Relaxed structures from a DFT study of interstitial H near the interface of SiO2 on the polar faces of 4H-SiC

They can include metastable forms and reference structures, such as a clean host or a free molecule. Learned potentials proposed many of the starting structures, and made any amorphous part.

A periodic cell (C91H9O63Si120, charge +1), relaxed in r2SCAN:
283
Lattice="11.0972 0 0 -0.4268 11.089 0 -0.8096 0.6209 25.9901" pbc="T T T"
C 4.064 4.63 0.501
C 4.933 1.629 0.645
C 3.173 7.619 0.624
C 7.961 1.034 0.733
C 0.974 5.294 0.723
C 6.16 6.858 0.697
C 8.278 9.022 0.698
C 10.852 0.106 0.757
C 1.887 2.376 0.753
C 10.015 3.045 0.777
C 7.034 3.884 0.773
C 9.185 6.06 0.808
C 0.185 8.283 0.796
C 5.305 9.81 0.777
C 2.319 10.553 0.751
Si 3.626 2.893 1.231
Si 2.755 5.847 1.167
Si 6.597 2.17 1.345
Si 5.741 5.125 1.292
Si 7.856 7.315 1.348
Si 4.88 8.08 1.33
Si 1.897 8.812 1.338
Si 7.034 10.316 1.267
Si 1.461 0.656 1.373
Si 0.607 3.572 1.379
Si 8.738 4.311 1.385
Si -0.224 6.579 1.429
Si 9.985 9.494 1.373
Si 4.034 11.037 1.358
Si 9.633 1.359 1.49
C 2.751 5.839 3.122
C 6.594 2.147 3.232
C 3.62 2.894 3.159
C 5.728 5.107 3.192
C 7.876 7.315 3.23
C 4.878 8.068 3.213
C 1.905 8.801 3.227
C 7.034 10.307 3.188
C 4.034 11.032 3.237
C 1.468 0.664 3.254
C 9.602 1.384 3.325
C 0.619 3.604 3.257
C 8.736 4.351 3.258
C -0.222 6.567 3.283
C 10 9.517 3.254
Si 5.309 3.383 3.838
Si 2.34 4.122 3.817
Si 4.448 6.337 3.819
Si 1.496 7.068 3.846
Si 6.591 8.567 3.832
Si 6.17 0.425 3.856
Si 3.184 1.175 3.852
Si 0.21 1.891 3.915
Si 8.298 2.628 3.886
Si 10.445 4.84 3.887
Si 7.438 5.59 3.85
Si 9.582 7.8 3.884
Si 3.606 9.303 3.86
Si 0.619 10.022 3.875
Si 8.726 10.747 3.893
C 5.311 3.379 5.742
C 2.341 4.123 5.731
C 7.44 5.593 5.744
C 4.452 6.341 5.726
C 1.492 7.071 5.745
C 6.589 8.563 5.734
C 6.168 0.415 5.751
C 3.182 1.171 5.757
C 0.199 1.895 5.792
C 8.295 2.629 5.768
C 10.441 4.847 5.768
C 9.583 7.805 5.768
C 3.606 9.302 5.757
C 0.62 10.027 5.772
C 8.722 10.753 5.776
Si 1.48 0.667 6.4
Si 9.577 1.393 6.383
Si 6.583 2.136 6.375
Si 3.611 2.891 6.383
Si 0.638 3.627 6.378
Si 8.726 4.359 6.37
Si 5.727 5.109 6.358
Si 2.761 5.842 6.378
Si -0.218 6.576 6.368
Si 7.863 7.325 6.36
Si 4.883 8.065 6.367
Si 1.906 8.796 6.386
Si 10.008 9.53 6.395
Si 7.013 10.276 6.391
Si 4.035 11.025 6.386
C 5.723 5.112 8.246
C -0.216 6.583 8.248
C 7.859 7.333 8.239
C 1.476 0.672 8.294
C 9.574 1.393 8.26
C 6.577 2.129 8.262
C 3.61 2.887 8.288
C 0.641 3.629 8.261
C 8.727 4.359 8.252
C 2.757 5.843 8.281
C 4.884 8.066 8.267
C 1.904 8.799 8.281
C 10.008 9.537 8.284
C 7.011 10.281 8.287
C 4.031 11.023 8.288
Si 6.989 3.86 8.839
Si 9.159 6.116 8.828
Si 7.869 0.92 8.913
Si 4.879 1.654 8.938
Si 1.907 2.402 8.924
Si 10.035 3.109 8.85
Si 4.03 4.609 8.918
Si 1.05 5.349 8.909
Si 6.161 6.832 8.888
Si 3.186 7.567 8.914
Si 0.194 8.302 8.899
Si 8.292 9.047 8.902
Si 5.305 9.786 8.921
Si 2.328 10.525 8.915
Si -0.667 11.268 8.907
C 10.045 3.1 10.716
C 6.979 3.853 10.695
C 9.157 6.123 10.681
C 7.87 0.926 10.829
C 1.902 2.412 10.84
C 4.032 4.611 10.834
C 1.047 5.348 10.824
C 6.161 6.832 10.791
C 3.189 7.57 10.825
C 0.188 8.299 10.795
C 8.289 9.048 10.802
C 5.303 9.789 10.832
C 2.323 10.528 10.811
C -0.672 11.277 10.807
C 4.874 1.655 10.876
Si 8.726 4.36 11.109
Si 1.469 0.678 11.414
Si 9.577 1.429 11.445
Si 5.765 5.096 11.398
Si -0.263 6.565 11.4
Si 7.876 7.302 11.394
Si 1.891 8.801 11.415
Si 10.005 9.544 11.396
Si 7.015 10.283 11.443
Si 6.599 2.17 11.455
Si 3.595 2.904 11.507
Si 0.599 3.63 11.454
Si 2.759 5.848 11.457
Si 4.897 8.063 11.462
Si 4.017 11.005 11.482
C 8.731 4.346 12.836
C 1.471 0.679 13.291
C 5.807 5.086 13.287
C -0.291 6.539 13.31
C 7.893 7.276 13.298
C 1.873 8.8 13.296
C 10.005 9.559 13.272
C 7.015 10.284 13.339
C 9.57 1.456 13.429
C 6.611 2.184 13.397
C 0.559 3.638 13.417
C 2.778 5.865 13.369
C 4.914 8.06 13.411
C 4.015 10.989 13.419
C 3.573 2.923 13.493
Si 7.628 5.444 13.811
Si 8.345 2.887 13.888
Si 10.186 4.801 13.862
Si 4.547 6.307 13.932
Si 1.415 7.076 13.902
Si 9.587 7.815 13.86
Si 0.604 10.032 13.872
Si 8.721 10.781 13.936
Si 6.17 0.435 13.972
Si 3.162 1.151 13.984
Si 0.202 1.891 13.957
Si 5.341 3.421 13.983
Si 6.655 8.532 13.973
Si 3.555 9.222 14.019
Si 2.24 4.208 14.057
C 8.714 4.41 15.163
H 1.26 7.161 15.349
O 9.533 7.954 15.495
O 0.637 10.19 15.545
O 6.073 0.444 15.595
O 0.379 1.672 15.644
O 5.492 3.64 15.622
O 4.775 6.187 15.571
O 6.979 8.576 15.614
O 3.325 8.962 15.644
O 8.736 10.529 15.58
O 2.93 1.009 15.651
O 1.986 4.51 15.68
Si 1.466 0.546 16.134
Si 8.478 9.013 16.142
H 8.692 4.455 16.249
Si 5.176 4.939 16.537
H 10.306 1.765 16.961
Si 6.259 0.751 17.149
Si 2.383 5.174 17.113
O 2.394 6.801 17.144
Si 3.072 8.275 17.09
O 7.535 1.741 17.317
O 3.868 4.628 17.44
O 4.935 1.491 17.743
O 6.278 5.286 17.667
O 8.749 8.967 17.716
O 4.509 8.204 17.803
O 1.347 0.464 17.861
O 10.115 1.564 17.9
O 6.085 10.412 17.886
O 2.083 9.256 17.975
H 0.451 0.905 18.136
O 1.485 4.6 18.335
Si 8.655 2.139 18.405
O 8.773 3.75 18.537
Si 5.568 9.074 18.644
O 8.95 6.481 18.703
Si 8.375 7.983 18.942
O 6.761 8.062 19.045
Si 1.447 10.283 19.017
Si 4.557 2.237 19.136
O 2.973 2.585 19.22
Si 5.891 5.059 19.267
O 5.463 3.511 19.438
Si 8.726 5.073 19.492
Si 1.889 3.71 19.644
O 0.02 10.016 19.672
O 8.252 1.388 19.768
H 4.864 5.974 19.751
O 4.819 9.562 19.978
O 7.25 5.208 20.137
O 0.535 2.978 20.176
O 2.483 10.694 20.179
O 4.946 1.176 20.283
O 9.017 8.583 20.289
O 9.834 4.87 20.641
Si 4.061 10.782 20.687
O 2.458 4.632 20.87
Si 10.057 9.66 20.874
Si 8.684 1.157 21.312
Si -0.495 3.598 21.296
O 9.264 10.972 21.369
O 9.534 2.477 21.719
O 1.065 6.678 21.743
O -0.214 8.991 22.078
O 7.339 0.942 22.194
Si 1.68 5.236 22.175
O 4.519 10.681 22.227
O 0.445 4.194 22.487
Si 0.211 7.6 22.77
Si 5.626 11.53 23.082
O 9.974 6.769 23.194
O 2.553 5.512 23.5
O 5.225 1.576 23.835
O 1.159 7.89 24.048
O 8.839 4.447 24.089
O 4.106 3.695 24.219
O 9.758 2.02 24.304
O 5.091 5.984 24.31
O 3.944 8.178 24.265
O 6.683 8.243 24.274
O 2.379 10.103 24.321
O 8.715 10.366 24.326
O 6.173 10.648 24.298
O 0.002 11.235 24.322
O 2.628 1.571 24.357
Si 9.59 5.863 24.475
Si 3.691 5.173 24.613
Si 4.073 2.203 24.756
Si 5.328 7.508 24.822
Si 2.45 8.552 24.77
Si 7.324 9.662 24.838
Si 1.501 11.311 24.9
Si 9.636 11.619 24.887
Si 8.799 3.113 25.044
O 7.446 2.133 25.322
O -0.09 5.658 25.282
O 8.548 6.754 25.347
H 0.996 3.009 25.648
H 6.257 4.493 25.668
H -0.646 8.858 25.691
H 4.461 10.441 25.674

A periodic cell (C91H9O63Si120, charge +1), relaxed in r2SCAN:
283
Lattice="11.0972 0 0 -0.4268 11.089 0 -0.8096 0.6209 25.9901" pbc="T T T"
C 4.06 4.634 0.5
C 4.932 1.632 0.642
C 3.17 7.624 0.624
C 7.958 1.04 0.732
C 0.97 5.299 0.723
C 6.157 6.862 0.696
C 8.275 9.027 0.696
C 10.849 0.111 0.755
C 1.885 2.38 0.753
C 10.012 3.05 0.777
C 7.031 3.888 0.773
C 9.181 6.065 0.81
C 0.182 8.288 0.797
C 5.303 9.814 0.776
C 2.317 10.559 0.75
Si 3.624 2.896 1.228
Si 2.752 5.852 1.165
Si 6.594 2.174 1.345
Si 5.737 5.129 1.29
Si 7.852 7.32 1.347
Si 4.876 8.084 1.328
Si 1.894 8.817 1.337
Si 7.031 10.32 1.266
Si 1.458 0.66 1.372
Si 0.604 3.577 1.377
Si 8.735 4.316 1.385
Si -0.227 6.584 1.429
Si 9.982 9.499 1.371
Si 4.032 11.041 1.356
Si 9.631 1.363 1.489
C 2.748 5.842 3.122
C 6.591 2.15 3.233
C 3.617 2.897 3.158
C 5.725 5.111 3.192
C 7.873 7.319 3.231
C 4.875 8.072 3.213
C 1.902 8.805 3.227
C 7.031 10.311 3.188
C 4.032 11.035 3.236
C 1.465 0.667 3.255
C 9.599 1.387 3.325
C 0.616 3.608 3.257
C 8.733 4.355 3.259
C -0.225 6.571 3.284
C 9.997 9.521 3.254
Si 5.306 3.386 3.838
Si 2.337 4.125 3.816
Si 7.435 5.594 3.85
Si 4.445 6.341 3.819
Si 1.494 7.072 3.846
Si 6.588 8.57 3.832
Si 6.167 0.428 3.856
Si 3.181 1.178 3.851
Si 0.207 1.895 3.915
Si 8.295 2.632 3.885
Si 10.442 4.843 3.887
Si 9.579 7.804 3.883
Si 3.603 9.306 3.86
Si 0.616 10.026 3.875
Si 8.723 10.75 3.893
C 5.308 3.381 5.742
C 2.338 4.126 5.732
C 7.438 5.596 5.745
C 4.449 6.344 5.727
C 1.489 7.074 5.746
C 6.585 8.566 5.735
C 6.165 0.417 5.753
C 3.179 1.173 5.758
C 0.196 1.898 5.793
C 8.293 2.632 5.769
C 10.438 4.85 5.769
C 9.58 7.808 5.769
C 3.603 9.304 5.758
C 0.617 10.03 5.773
C 8.72 10.755 5.777
Si 1.477 0.669 6.4
Si 9.574 1.396 6.383
Si 6.581 2.139 6.374
Si 3.608 2.894 6.382
Si 0.635 3.629 6.378
Si 8.723 4.362 6.37
Si 5.725 5.112 6.358
Si 2.758 5.845 6.378
Si -0.221 6.579 6.369
Si 7.86 7.328 6.36
Si 4.88 8.068 6.368
Si 1.903 8.799 6.387
Si 10.006 9.533 6.396
Si 7.01 10.278 6.392
Si 4.032 11.027 6.387
C 5.721 5.115 8.247
C 7.856 7.335 8.241
C 1.473 0.673 8.296
C 9.571 1.395 8.261
C 6.575 2.131 8.262
C 3.607 2.889 8.288
C 0.638 3.631 8.263
C 8.725 4.361 8.253
C 2.753 5.845 8.283
C -0.219 6.585 8.251
C 4.881 8.067 8.269
C 1.901 8.801 8.284
C 10.005 9.539 8.286
C 7.008 10.283 8.289
C 4.028 11.024 8.291
Si 10.032 3.111 8.85
Si 6.986 3.862 8.839
Si 9.156 6.118 8.83
Si 7.867 0.921 8.913
Si 4.877 1.655 8.938
Si 1.904 2.404 8.924
Si 4.028 4.612 8.917
Si 1.047 5.351 8.91
Si 6.158 6.835 8.89
Si 3.183 7.569 8.917
Si 0.192 8.304 8.902
Si 8.29 9.049 8.904
Si 5.302 9.787 8.922
Si 2.324 10.527 8.918
Si -0.67 11.269 8.908
C 10.042 3.101 10.718
C 6.977 3.854 10.696
C 9.154 6.124 10.684
C 7.868 0.926 10.831
C 1.9 2.413 10.841
C 4.03 4.614 10.832
C 1.044 5.348 10.828
C 6.158 6.835 10.794
C 3.185 7.572 10.83
C 0.186 8.3 10.799
C 8.288 9.05 10.806
C 5.3 9.789 10.835
C 2.317 10.53 10.817
C -0.676 11.278 10.81
C 4.872 1.655 10.875
Si 8.722 4.361 11.111
Si 1.462 0.68 11.415
Si 9.574 1.43 11.443
Si 5.763 5.098 11.397
Si -0.267 6.566 11.404
Si 7.873 7.304 11.396
Si 1.889 8.801 11.424
Si 10.004 9.544 11.402
Si 7.012 10.283 11.445
Si 6.597 2.17 11.454
Si 3.596 2.907 11.502
Si 0.596 3.629 11.451
Si 2.758 5.849 11.461
Si 4.894 8.064 11.47
Si 4.014 11.004 11.483
C 8.729 4.345 12.838
C 1.462 0.683 13.301
C 5.806 5.086 13.284
C -0.294 6.538 13.313
C 7.891 7.277 13.301
C 1.87 8.8 13.305
C 10.006 9.562 13.28
C 7.011 10.284 13.34
C 9.564 1.456 13.445
C 6.61 2.181 13.395
C 0.556 3.633 13.428
C 2.775 5.864 13.374
C 4.91 8.06 13.422
C 4.007 10.988 13.416
C 3.576 2.926 13.478
Si 7.624 5.446 13.811
Si 0.196 1.887 13.933
Si 8.337 2.89 13.894
Si 10.181 4.805 13.867
Si 4.547 6.304 13.938
Si 1.411 7.075 13.91
Si 9.585 7.816 13.865
Si 0.606 10.035 13.891
Si 8.716 10.776 13.94
Si 6.162 0.433 13.97
Si 3.161 1.159 13.97
Si 5.343 3.42 13.977
Si 6.653 8.532 13.98
Si 3.549 9.22 14.041
Si 2.246 4.202 14.051
C 8.709 4.413 15.166
H 1.252 7.153 15.358
O 9.533 7.957 15.5
O 6.053 0.433 15.591
O 2.933 1.054 15.617
O 5.513 3.63 15.613
O 4.782 6.167 15.573
O 6.983 8.582 15.617
O 0.667 10.192 15.554
O 8.739 10.535 15.581
O 0.392 1.627 15.725
O 1.984 4.47 15.673
O 3.31 8.961 15.666
Si 8.482 9.02 16.148
Si 1.581 0.469 16.265
H 8.687 4.46 16.252
H -0.339 1.772 16.444
Si 5.184 4.919 16.539
Si 6.247 0.747 17.143
Si 2.398 5.135 17.101
O 2.435 6.751 17.11
Si 3.08 8.243 17.117
O 7.539 1.73 17.271
O 3.875 4.57 17.426
O 4.945 1.512 17.744
O 6.268 5.283 17.679
O 8.755 8.987 17.719
O 10.093 1.751 17.81
O 4.543 8.179 17.782
O 6.077 10.415 17.884
O 1.196 11.499 17.868
O 2.093 9.114 18.074
O 1.489 4.569 18.319
Si 8.601 2.198 18.375
H -0.298 1.937 18.451
O 8.681 3.801 18.546
Si 5.571 9.067 18.642
O 8.948 6.502 18.707
Si 8.386 8.008 18.95
O 6.774 8.071 19.048
Si 1.478 10.299 18.984
Si 4.569 2.229 19.155
O 2.992 2.592 19.263
Si 5.87 5.062 19.278
O 5.485 3.503 19.46
Si 8.686 5.115 19.51
Si 1.892 3.704 19.644
O 8.242 1.414 19.736
H 4.814 5.957 19.738
O 0.045 10.022 19.66
O 4.829 9.544 19.98
O 0.5 2.984 20.132
O 7.216 5.269 20.161
O 2.494 10.664 20.202
O 4.966 1.15 20.278
O 9.032 8.599 20.293
O 9.81 4.879 20.638
Si 4.058 10.758 20.687
Si 10.088 9.682 20.847
O 2.432 4.637 20.868
Si 8.674 1.159 21.281
Si -0.518 3.605 21.282
O 9.27 10.991 21.333
O 9.515 2.483 21.702
O 1.05 6.684 21.747
O -0.217 9.013 22.081
O 7.337 0.938 22.173
Si 1.661 5.242 22.175
O 4.526 10.666 22.228
O 0.431 4.187 22.469
Si 0.202 7.62 22.767
Si 5.626 11.529 23.07
O 9.968 6.782 23.196
O 2.538 5.503 23.501
O 5.224 1.578 23.821
O 1.153 7.897 24.047
O 8.835 4.455 24.089
O 4.112 3.7 24.22
O 9.752 2.026 24.3
O 5.082 5.992 24.306
O 3.938 8.184 24.265
O 6.676 8.251 24.273
O 2.377 10.11 24.323
O 8.717 10.368 24.326
O 6.179 10.663 24.297
O 0 11.247 24.322
O 2.629 1.578 24.357
Si 9.585 5.873 24.473
Si 3.685 5.175 24.61
Si 4.078 2.205 24.75
Si 5.323 7.514 24.819
Si 2.445 8.559 24.767
Si 7.323 9.668 24.835
Si 1.499 11.319 24.898
Si 9.633 11.625 24.883
Si 8.794 3.12 25.042
O 7.44 2.142 25.322
O -0.096 5.664 25.281
O 8.542 6.761 25.348
H 0.993 3.012 25.647
H 6.253 4.497 25.669
H -0.648 8.862 25.691
H 4.46 10.445 25.673

A periodic cell (C91H9O63Si120, charge -1), relaxed in r2SCAN:
283
Lattice="11.0972 0 0 -0.4268 11.089 0 -0.8096 0.6209 25.9901" pbc="T T T"
C 4.069 4.631 0.494
C 4.941 1.629 0.641
C 3.186 7.625 0.63
C 7.97 1.042 0.725
C 1.893 2.379 0.75
C 0.981 5.299 0.718
C 6.168 6.86 0.694
C 8.284 9.025 0.692
C 10.859 0.11 0.758
C 10.02 3.051 0.779
C 7.041 3.888 0.769
C 9.194 6.066 0.805
C 0.194 8.288 0.794
C 5.313 9.813 0.774
C 2.327 10.558 0.75
Si 3.634 2.895 1.221
Si 2.763 5.851 1.159
Si 6.603 2.172 1.338
Si 5.744 5.127 1.282
Si 7.863 7.319 1.341
Si 4.889 8.083 1.326
Si 1.907 8.816 1.333
Si 7.043 10.319 1.256
Si 1.467 0.658 1.368
Si 0.613 3.578 1.372
Si 8.746 4.317 1.378
Si -0.216 6.583 1.424
Si 9.991 9.498 1.365
Si 4.042 11.04 1.352
Si 9.642 1.364 1.483
C 2.757 5.84 3.117
C 6.601 2.148 3.227
C 3.626 2.895 3.153
C 5.734 5.108 3.186
C 7.883 7.316 3.225
C 4.887 8.069 3.211
C 1.912 8.803 3.224
C 10.007 9.518 3.249
C 7.041 10.309 3.181
C 4.042 11.032 3.233
C 1.475 0.665 3.251
C 9.608 1.385 3.32
C 0.625 3.606 3.253
C 8.742 4.354 3.253
C -0.213 6.569 3.279
Si 3.191 1.175 3.847
Si 5.316 3.384 3.833
Si 2.347 4.122 3.812
Si 7.444 5.592 3.845
Si 4.455 6.338 3.815
Si 1.504 7.069 3.842
Si 6.599 8.569 3.828
Si 6.178 0.426 3.852
Si 0.216 1.892 3.911
Si 8.305 2.63 3.88
Si 10.452 4.841 3.882
Si 9.589 7.801 3.879
Si 3.614 9.303 3.857
Si 0.625 10.023 3.871
Si 8.733 10.748 3.888
C 6.175 0.414 5.745
C 5.317 3.377 5.735
C 2.348 4.122 5.726
C 7.446 5.593 5.737
C 4.458 6.34 5.72
C 1.498 7.07 5.739
C 6.595 8.562 5.729
C 3.189 1.169 5.751
C 0.205 1.894 5.786
C 8.302 2.629 5.761
C 10.447 4.846 5.761
C 9.589 7.804 5.762
C 3.612 9.3 5.752
C 0.626 10.026 5.766
C 8.729 10.752 5.77
Si 1.486 0.665 6.397
Si 9.583 1.392 6.38
Si 6.59 2.135 6.372
Si 3.617 2.89 6.38
Si 0.644 3.625 6.375
Si 8.732 4.358 6.367
Si 5.734 5.108 6.356
Si 2.767 5.841 6.377
Si -0.212 6.575 6.366
Si 7.869 7.324 6.358
Si 4.889 8.064 6.366
Si 1.912 8.795 6.384
Si 10.015 9.528 6.393
Si 7.02 10.275 6.391
Si 4.042 11.023 6.385
C 8.733 4.356 8.242
C 5.729 5.11 8.238
C -0.21 6.58 8.241
C 7.865 7.33 8.233
C 1.482 0.668 8.285
C 9.579 1.389 8.251
C 6.584 2.125 8.254
C 3.616 2.884 8.278
C 0.646 3.626 8.252
C 2.762 5.84 8.274
C 4.889 8.062 8.261
C 1.91 8.795 8.273
C 10.013 9.533 8.276
C 7.017 10.278 8.281
C 4.038 11.018 8.281
Si 10.04 3.104 8.85
Si 6.995 3.857 8.836
Si 9.164 6.112 8.827
Si 7.877 0.915 8.916
Si 4.885 1.65 8.938
Si 1.912 2.4 8.921
Si 4.036 4.607 8.917
Si 1.055 5.345 8.909
Si 6.166 6.83 8.89
Si 3.191 7.564 8.917
Si 0.2 8.299 8.9
Si 8.298 9.044 8.904
Si 5.311 9.782 8.923
Si 2.334 10.521 8.914
Si -0.662 11.264 8.907
C 10.049 3.092 10.708
C 6.984 3.847 10.685
C 9.161 6.117 10.673
C 7.878 0.919 10.823
C 1.907 2.408 10.823
C 4.038 4.608 10.821
C 1.052 5.341 10.815
C 6.165 6.829 10.785
C 3.194 7.566 10.821
C 0.193 8.293 10.786
C 8.295 9.043 10.796
C 5.31 9.781 10.826
C 2.328 10.522 10.799
C -0.669 11.272 10.795
C 4.88 1.648 10.864
Si 8.731 4.352 11.108
Si 1.472 0.673 11.409
Si 5.771 5.091 11.396
Si -0.259 6.559 11.401
Si 7.881 7.297 11.397
Si 1.895 8.798 11.422
Si 10.013 9.541 11.402
Si 9.585 1.421 11.46
Si 6.606 2.162 11.454
Si 3.599 2.899 11.501
Si 0.602 3.62 11.456
Si 2.764 5.842 11.46
Si 4.902 8.058 11.477
Si 7.02 10.277 11.452
Si 4.022 10.995 11.486
C 8.735 4.335 12.83
C 1.475 0.676 13.26
C 5.812 5.078 13.273
C -0.289 6.531 13.296
C 7.898 7.267 13.287
C 1.872 8.795 13.29
C 10.015 9.555 13.265
C 7.018 10.277 13.335
C 9.581 1.445 13.435
C 6.617 2.175 13.377
C 0.56 3.623 13.4
C 2.78 5.857 13.363
C 4.918 8.052 13.419
C 4.018 10.976 13.405
C 3.578 2.918 13.456
Si 7.634 5.436 13.81
Si 8.352 2.876 13.891
Si 10.192 4.791 13.857
Si 4.552 6.294 13.94
Si 1.414 7.072 13.9
Si 9.593 7.814 13.861
Si 0.612 10.046 13.89
Si 6.169 0.429 13.976
Si 3.161 1.145 13.964
Si 0.223 1.872 13.992
Si 5.344 3.408 13.964
Si 2.238 4.192 14.045
Si 6.667 8.524 13.99
Si 3.546 9.21 14.046
Si 8.727 10.765 13.953
C 8.717 4.405 15.157
H 1.244 7.147 15.343
O 9.546 7.936 15.481
O 0.663 10.228 15.53
O 6.062 0.472 15.583
O 2.954 1.031 15.59
O 0.435 1.675 15.646
O 5.498 3.609 15.589
O 4.785 6.145 15.564
O 7.002 8.554 15.609
O 3.282 8.927 15.649
O 8.739 10.497 15.571
O 1.958 4.471 15.653
Si 1.526 0.557 16.229
H 8.696 4.453 16.243
Si 8.503 8.985 16.193
Si 5.17 4.887 16.535
H 10.388 1.886 17.082
Si 2.369 5.114 17.099
O 2.396 6.727 17.081
Si 2.992 8.245 17.122
Si 6.213 0.737 17.166
O 7.434 1.781 17.353
O 3.846 4.537 17.39
O 4.87 1.466 17.742
O 6.259 5.218 17.658
O 8.813 8.959 17.727
O 1.66 0.439 17.823
O 4.41 8.222 17.837
O 6.006 10.365 17.82
O 10.015 1.647 17.939
O 1.936 9.083 18.017
O 1.485 4.544 18.325
Si 8.593 2.232 18.4
O 8.675 3.854 18.525
Si 5.596 8.995 18.622
O 8.847 6.607 18.8
O 6.672 7.813 18.798
Si 1.473 10.337 18.936
Si 8.278 8.244 19.132
Si 4.554 2.205 19.157
O 2.981 2.567 19.315
Si 5.87 5.051 19.267
O 5.446 3.494 19.438
Si 8.659 5.19 19.499
Si 1.869 3.679 19.659
H 4.784 5.927 19.693
H 7.693 9.57 19.695
O 0.102 10.155 19.737
O 8.198 1.493 19.788
O 4.966 9.502 20.023
O 2.598 10.613 20.089
O 0.51 2.994 20.207
O 7.18 5.212 20.192
O 5.015 1.136 20.274
O 9.41 8.348 20.38
Si 4.133 10.721 20.636
O 9.753 4.859 20.662
O 2.42 4.647 20.872
Si -0.935 9.665 20.881
Si 8.694 1.131 21.271
Si -0.55 3.605 21.289
O 9.241 10.927 21.354
O 9.552 2.433 21.761
O 1.077 6.72 21.763
O 7.364 0.925 22.211
Si 1.637 5.248 22.162
O -0.092 9.125 22.183
O 4.526 10.66 22.216
O 0.388 4.236 22.492
Si 0.232 7.669 22.765
Si 5.636 11.51 23.046
O 9.991 6.837 23.212
O 2.535 5.481 23.499
O 5.234 1.551 23.834
O 8.838 4.478 24.099
O 1.176 7.866 24.087
O 4.145 3.696 24.232
O 9.781 2.047 24.331
O 5.085 5.992 24.306
O 3.957 8.195 24.273
O 6.697 8.237 24.279
O 2.387 10.108 24.331
O 8.72 10.381 24.338
O 6.167 10.644 24.301
O 0.008 11.253 24.335
O 2.635 1.584 24.365
Si 9.61 5.893 24.454
Si 3.686 5.17 24.59
Si 4.094 2.196 24.741
Si 5.335 7.513 24.813
Si 2.458 8.556 24.769
Si 7.327 9.67 24.824
Si 1.509 11.319 24.894
Si 9.64 11.634 24.88
Si 8.805 3.136 25.036
O 7.452 2.151 25.319
O -0.085 5.645 25.283
O 8.574 6.778 25.351
H 1 3.011 25.645
H 6.26 4.495 25.664
H -0.635 8.861 25.688
H 4.471 10.443 25.672
